Relaxed surfaces of Zr4ON (I41md)

Miller indices refer to the conventional cell with roughly a = 7.7 Å, c = 6.6 Å. A slab's termination, or an adsorbate's site, needn't be the most stable one. Unless it was free, the lattice is the bulk crystal's, which may come from another functional.

A (501) slab (14 N, 14 O and 56 Zr atoms), relaxed in r2SCAN with the first 31 atoms held:
84
Lattice="7.646 0 0 -3.823 16.9209 0 0 0 25.1029" pbc="T T F"
Zr 3.823 6.187 10.807
N 0 12.999 10.849
Zr 0 2.826 10.907
Zr -1.585 11.411 11.218
Zr 1.585 11.411 11.218
N 3.823 11.394 11.222
Zr 3.823 3.024 11.536
O 0 9.777 11.597
Zr 3.823 16.586 11.644
Zr -1.581 8.15 11.974
Zr 1.581 8.15 11.974
O 3.823 8.171 11.969
N 0 6.576 12.339
Zr 0 16.685 12.296
Zr 3.823 13.324 12.396
Zr 1.585 4.988 12.707
N 3.823 4.971 12.711
Zr 6.061 4.988 12.707
Zr 0 13.523 13.025
O 0 3.354 13.086
Zr 3.823 10.164 13.134
Zr 1.581 1.727 13.464
O 3.823 1.749 13.459
Zr 6.065 1.727 13.464
N 0 0.154 13.829
Zr 0 10.262 13.786
Zr 3.823 6.901 13.886
Zr -2.238 15.486 14.197
N 0 15.469 14.201
Zr 2.238 15.486 14.197
Zr 0 7.1 14.515
O 0 10.751 7.536
Zr -2.201 10.356 7.708
Zr 2.201 10.356 7.708
N 3.823 8.838 7.808
Zr 0 2.168 7.99
Zr 0 15.681 8.08
Zr 2.184 7.352 8.346
Zr 5.462 7.352 8.346
O 3.823 5.63 8.442
N 0 7.292 8.368
Zr 3.823 15.942 8.613
Zr 0 12.519 8.763
O 0 4.073 8.942
Zr 2.266 4.098 9.075
Zr 5.38 4.098 9.075
Zr 3.823 12.511 9.309
N 3.823 2.606 9.355
Zr 0 9.272 9.402
N 0 0.896 9.715
Zr 2.274 0.968 9.667
Zr 5.371 0.968 9.667
Zr 3.823 9.433 10.092
O 0 16.203 10.149
Zr 0 6.036 10.167
O 3.823 14.618 10.35
Zr -1.596 14.599 10.506
Zr 1.596 14.599 10.506
O 3.823 13.849 14.521
Zr 3.823 3.768 14.581
Zr -2.22 12.229 14.898
Zr 2.22 12.229 14.898
O 0 12.274 15.025
Zr 0 3.884 15.281
N 3.823 10.646 15.287
Zr 3.823 0.539 15.418
Zr 2.256 9.023 15.72
Zr 5.39 9.023 15.72
N 0 9.052 15.708
Zr 0 0.707 15.919
Zr 0 14.243 16.015
O 3.823 7.364 16.065
Zr 2.26 5.83 16.323
Zr 5.386 5.83 16.323
O 0 5.847 16.507
Zr 3.823 14.23 16.645
Zr 0 10.953 16.807
N 3.823 4.308 16.929
Zr 2.248 2.711 17.05
Zr 5.398 2.711 17.05
N 0 2.513 17.072
Zr 3.823 11.232 17.296
O 3.823 1.399 17.402
Zr 0 7.783 17.418

A (321) slab (12 N, 12 O and 48 Zr atoms), relaxed in r2SCAN with the first 27 atoms held:
72
Lattice="6.3323 0 0 2.2491 15.0762 0 0 0 26.948" pbc="T T F"
Zr 1.25 8.061 11.273
Zr 3.662 0.255 11.373
N 4.041 4.248 11.538
Zr 4.387 8.188 11.722
Zr 0.495 0.423 11.81
O 4.302 10.464 12.046
Zr 5.836 5.393 12.295
Zr 4.218 12.747 12.369
O 2.319 1.612 12.55
Zr 2.7 5.599 12.714
Zr 7.384 12.913 12.8
N 2.591 7.845 13.052
Zr 4.149 2.806 13.292
Zr 2.478 10.076 13.392
N 2.858 14.069 13.556
Zr 0.954 2.933 13.741
Zr 5.644 10.244 13.828
O 0.869 5.209 14.064
Zr 2.404 0.138 14.314
Zr 7.118 7.492 14.388
O 7.468 11.433 14.569
Zr 5.599 0.344 14.733
Zr 3.952 7.658 14.819
N 5.491 2.59 15.07
Zr 2.966 12.627 15.311
Zr 5.378 4.821 15.41
N 5.758 8.814 15.575
Zr 2.834 3.663 7.997
O 2.407 5.764 8.027
Zr 7.472 10.987 7.962
N 4.597 14.773 7.955
Zr 4.082 0.652 8.187
Zr 2.264 7.921 8.259
O 2.8 12.083 8.621
Zr 1.01 1.05 8.731
N 0.981 3.277 8.941
Zr 5.602 8.473 8.892
Zr 4.741 13.036 9.065
Zr 7.026 5.485 9.331
N 7.513 9.476 9.474
Zr 7.847 13.439 9.777
Zr 3.819 5.769 9.86
O 5.49 0.661 9.974
Zr 5.374 2.972 10.191
Zr 3.034 10.539 10.218
O 5.708 6.882 10.48
Zr 6.226 10.828 10.799
Zr 2.21 3.124 10.859
N 6.015 13.089 10.98
Zr 6.131 12.791 15.826
Zr 2.189 5.02 15.923
O 6.016 15.05 16.125
Zr 7.598 9.933 16.245
Zr 3.582 2.262 16.323
O 4.082 6.176 16.651
Zr 0.382 2.526 16.926
Zr 4.459 10.157 16.891
Zr 5.974 7.318 17.246
N 4.31 12.415 17.188
Zr 4.134 14.683 17.377
N 2.261 3.59 17.685
Zr 2.759 7.592 17.799
Zr 7.321 15.039 17.971
Zr 4.168 4.619 18.243
O 2.449 9.825 18.168
Zr 2.346 12.037 18.264
O 0.627 0.986 18.523
Zr 1.166 5.208 18.937
Zr 5.678 12.484 18.906
N 7.391 7.333 19.058
Zr 2.309 2.065 19.153
Zr 6.903 9.374 19.153

A (301) slab (10 N, 10 O and 40 Zr atoms), relaxed in r2SCAN with the first 20 atoms held:
60
Lattice="7.646 0 0 -3.823 10.6032 0 0 0 26.5656" pbc="T T F"
N 3.823 5.703 11.34
Zr 0 9.366 11.623
N 0 4.166 11.934
Zr 2.238 4.182 11.927
Zr 5.408 4.182 11.927
Zr 3.823 9.556 12.254
O 3.823 2.618 12.532
Zr 0 6.242 12.826
O 0 1.08 13.126
Zr 2.242 1.06 13.134
Zr 5.404 1.06 13.134
Zr 3.823 6.527 13.421
N 0 10.156 13.717
Zr 0 3.216 14
Zr -1.585 8.636 14.305
Zr 1.585 8.636 14.305
N 3.823 8.619 14.311
Zr 3.823 3.406 14.632
O 0 7.071 14.909
Zr 0 0.092 15.203
Zr 3.823 0.738 7.681
O 0 3.943 7.896
Zr 3.823 7.956 8.225
O 3.823 2.843 8.324
Zr 1.55 2.751 8.546
Zr 6.096 2.751 8.546
Zr 0 8.303 8.733
N 0 1.311 9.029
Zr 3.823 4.919 9.361
Zr -2.272 10.375 9.513
Zr 2.272 10.375 9.513
N 0 10.298 9.556
Zr 0 5.048 9.826
O 3.823 8.768 10.203
Zr 3.823 1.758 10.487
O 0 7.208 10.646
Zr -2.23 7.229 10.77
Zr 2.23 7.229 10.77
Zr 0 2.09 11.137
Zr -1.566 5.521 15.539
Zr 1.566 5.521 15.539
O 3.823 5.552 15.551
Zr 3.823 0.383 15.752
N 0 3.976 16.117
Zr 3.823 7.703 16.36
Zr 1.576 2.427 16.682
Zr 6.07 2.427 16.682
N 3.823 2.486 16.704
Zr 0 7.913 17.012
O 0 0.884 17.281
Zr 3.823 4.635 17.57
Zr -2.254 9.98 17.774
Zr 2.254 9.98 17.774
O 0 10.053 17.899
Zr 0 4.879 18.117
Zr 3.823 1.489 18.551
N 3.823 8.597 18.567
Zr -2.182 7.068 18.894
Zr 2.182 7.068 18.894
N 0 6.767 19.026

A (111) slab (10 N, 10 O and 40 Zr atoms), relaxed in r2SCAN with the first 24 atoms held:
60
Lattice="10.0962 0 0 4.3058 9.132 0 0 0 25.6118" pbc="T T F"
Zr 3.517 0.352 10.83
Zr 10.748 4.941 10.796
Zr 10.838 1.794 11.514
Zr 7.976 6.385 11.484
O 6.881 4.363 11.681
N 14.089 8.934 11.674
Zr 13.024 6.931 11.841
Zr 5.79 2.348 11.876
Zr 3.052 3.809 12.529
Zr 10.216 8.356 12.559
O 10.853 3.681 12.726
N 7.965 8.251 12.719
Zr 8.565 3.553 12.921
Zr 5.7 8.142 12.886
Zr 8.719 0.454 13.574
Zr 5.79 4.995 13.604
N 4.735 3.003 13.764
O 11.929 7.564 13.771
Zr 3.671 1 13.931
Zr 10.838 5.549 13.966
Zr 10.959 2.424 14.649
Zr 8.1 7.01 14.619
N 8.707 2.32 14.809
O 5.805 6.881 14.816
O 11.257 6.768 7.71
Zr 10.194 5.002 7.839
Zr 9.935 1.853 8.412
Zr 7.254 6.363 8.495
O 5.094 6.569 8.641
N 7.874 1.831 8.672
Zr 5.81 1.873 8.831
Zr 12.966 6.305 8.78
Zr 10.137 7.651 9.391
Zr 2.706 3.168 9.459
N 9.056 5.725 9.535
O 1.729 1.192 9.563
Zr 8.004 3.725 9.818
Zr 5.091 8.338 9.86
Zr 5.202 5.12 10.409
O 5.808 0.479 10.538
Zr 8.091 0.576 10.488
N 2.942 5.038 10.598
Zr 6.409 2.248 14.997
Zr 3.548 6.812 14.999
Zr 3.634 3.7 15.668
Zr 10.853 8.169 15.717
O 2.585 1.628 15.949
N 9.79 6.225 15.941
Zr 8.852 4.235 15.993
Zr 5.868 8.708 16.086
Zr 8.757 1.031 16.609
Zr 5.927 5.535 16.605
O 6.585 0.942 16.771
Zr 4.475 0.878 16.975
Zr 11.636 5.503 17.018
N 3.709 5.559 16.986
Zr 8.523 7.021 17.564
Zr 1.35 2.118 17.711
N 0.307 0.335 17.821
Zr 3.966 7.436 18.016

A (512) slab (16 N, 16 O and 64 Zr atoms), relaxed in r2SCAN with the first 36 atoms held:
96
Lattice="11.2713 0 0 -0.2993 12.5272 0 0 0 25.8975" pbc="T T F"
O 1.727 1.079 11.185
O 4.47 4.211 11.185
N 7.203 7.345 11.181
N 9.946 10.477 11.181
Zr 3.728 2.134 11.595
Zr 9.171 8.414 11.573
Zr 9.321 2.549 11.806
Zr 3.579 8.802 11.831
Zr 2.46 5.088 11.906
Zr 7.993 11.338 11.923
Zr 8.096 5.486 12.139
Zr 2.357 11.742 12.159
N 4.61 0.283 12.546
N 7.353 3.415 12.546
O 10.105 6.544 12.55
O 1.577 9.676 12.55
Zr 6.578 1.352 12.938
Zr 0.836 7.599 12.96
Zr 0.985 1.74 13.196
Zr 6.428 8.014 13.171
Zr 5.399 4.276 13.288
Zr 10.839 10.553 13.271
Zr 11.035 4.68 13.524
Zr 5.203 10.952 13.504
O 10.255 2.614 13.915
N 1.717 5.748 13.911
N 4.46 8.88 13.911
O 7.213 12.009 13.915
Zr 9.514 0.537 14.325
Zr 3.685 6.817 14.303
Zr 3.835 0.952 14.536
Zr 8.246 3.491 14.635
Zr 9.364 7.205 14.561
Zr 2.507 9.741 14.653
Zr 2.61 3.89 14.869
Zr 8.142 10.145 14.889
Zr 0.434 10.922 7.836
Zr 5.973 11.228 7.838
Zr 11.03 1.561 7.913
Zr 0.576 4.894 7.894
Zr 5.091 7.431 8.005
Zr 5.466 1.609 8.101
Zr 10.81 7.911 8.231
O 9.896 5.801 8.371
N 1.391 9.057 8.446
N 4.178 12.143 8.387
O 7.287 2.598 8.585
Zr 9.174 3.722 8.915
Zr 3.348 10.086 8.891
Zr 2.566 0.503 9.129
Zr 3.504 4.101 9.142
Zr 9.096 10.281 9.142
Zr 7.95 6.758 9.25
Zr 2.301 7.138 9.314
Zr 8.162 0.778 9.389
O 7.061 11.248 9.746
N 10.096 1.904 9.812
N 1.583 5.023 9.784
O 4.306 8.198 9.846
Zr 0.792 2.989 10.33
Zr 6.293 9.231 10.267
Zr 6.47 3.361 10.465
Zr 0.627 9.633 10.52
Zr 10.902 5.92 10.566
Zr 5.092 12.18 10.573
Zr 11.019 0.024 10.721
Zr 5.232 6.295 10.819
N 1.844 1.848 15.341
O 4.648 4.929 15.297
O 7.369 8.072 15.343
N 10.146 11.189 15.286
Zr 6.667 5.946 15.749
Zr 0.851 12.267 15.72
Zr 6.749 0.156 15.91
Zr 1.017 6.442 15.95
Zr 5.349 8.948 16.028
Zr 11.128 2.706 16.061
Zr 11.038 9.315 16.15
Zr 5.58 3.074 16.166
O 4.757 1.118 16.685
N 7.498 4.103 16.727
N 10.266 7.254 16.713
O 1.763 10.416 16.684
Zr 3.744 11.543 16.86
Zr 9.43 5.175 16.958
Zr 2.851 1.956 17.228
Zr 3.718 5.556 17.164
Zr 9.228 11.78 17.176
Zr 8.432 8.236 17.279
Zr 8.393 2.257 17.501
Zr 2.745 8.722 17.551
O 10.11 3.363 17.833
N 7.77 0.169 17.942
O 2.257 6.747 17.867
N 4.488 9.878 17.958
Zr 6.383 10.818 18.286

A (312) slab (12 N, 12 O and 48 Zr atoms), relaxed in r2SCAN with the first 24 atoms held:
72
Lattice="6.3323 0 0 0.5328 15.6102 0 0 0 25.9212" pbc="T T F"
Zr 3.662 2.909 11.429
Zr 0.786 10.748 11.399
Zr 3.952 11.068 11.732
Zr 0.495 3.233 11.766
N 3.775 0.72 11.981
O 2.319 4.616 11.987
O 0.869 8.518 11.987
N 5.758 12.428 11.981
Zr 4.149 6.004 12.208
Zr 1.22 13.777 12.235
Zr 4.416 14.129 12.541
Zr 0.954 6.296 12.572
Zr 1.969 0.913 13.349
Zr 5.378 8.684 13.378
Zr 5.135 1.233 13.682
Zr 2.212 9.008 13.716
N 0.609 2.593 13.93
N 5.491 6.495 13.93
O 4.036 10.391 13.937
O 2.586 14.293 13.937
Zr 2.404 3.942 14.184
Zr 5.866 11.779 14.157
Zr 5.599 4.294 14.49
Zr 2.67 12.071 14.522
Zr 0.702 6.693 7.576
Zr 4.063 14.59 7.597
Zr 1.042 15.356 7.935
N 2.393 0.868 7.998
Zr 3.932 7.433 7.994
O 5.771 8.695 8.001
N 0.787 4.749 8.205
O 4.248 12.556 8.207
Zr 4.237 1.954 8.388
Zr 1.339 9.809 8.445
Zr 1.118 2.633 8.706
Zr 4.456 10.421 8.718
Zr 5.385 4.964 9.469
Zr 2.47 12.75 9.47
Zr 2.24 5.299 9.793
Zr 5.64 13.081 9.818
O 5.546 2.751 9.992
N 4.041 6.666 10.02
N 2.625 10.554 10.004
O 1.12 14.455 9.998
Zr 2.473 0.189 10.277
Zr 5.896 7.982 10.271
Zr 5.622 0.527 10.672
Zr 2.744 8.355 10.66
Zr 3.631 6.68 15.231
Zr 0.72 14.456 15.275
Zr 0.454 7.031 15.648
Zr 3.892 14.821 15.645
O 5.218 0.546 15.91
O 3.707 4.452 15.919
N 2.338 8.358 15.909
N 0.842 12.27 15.927
Zr 0.713 1.921 16.087
Zr 4.126 9.712 16.135
Zr 0.994 10.058 16.439
Zr 3.867 2.255 16.467
Zr 1.817 4.548 17.233
Zr 5.323 12.411 17.189
Zr 4.963 5.268 17.502
Zr 2.178 13.011 17.504
N 2.138 2.444 17.694
O 5.553 10.271 17.73
Zr 2.494 7.52 17.929
N 4.024 14.139 17.894
O 0.525 6.332 17.951
Zr 5.806 15.33 17.976
Zr 2.26 0.463 18.335
Zr 5.679 8.269 18.317
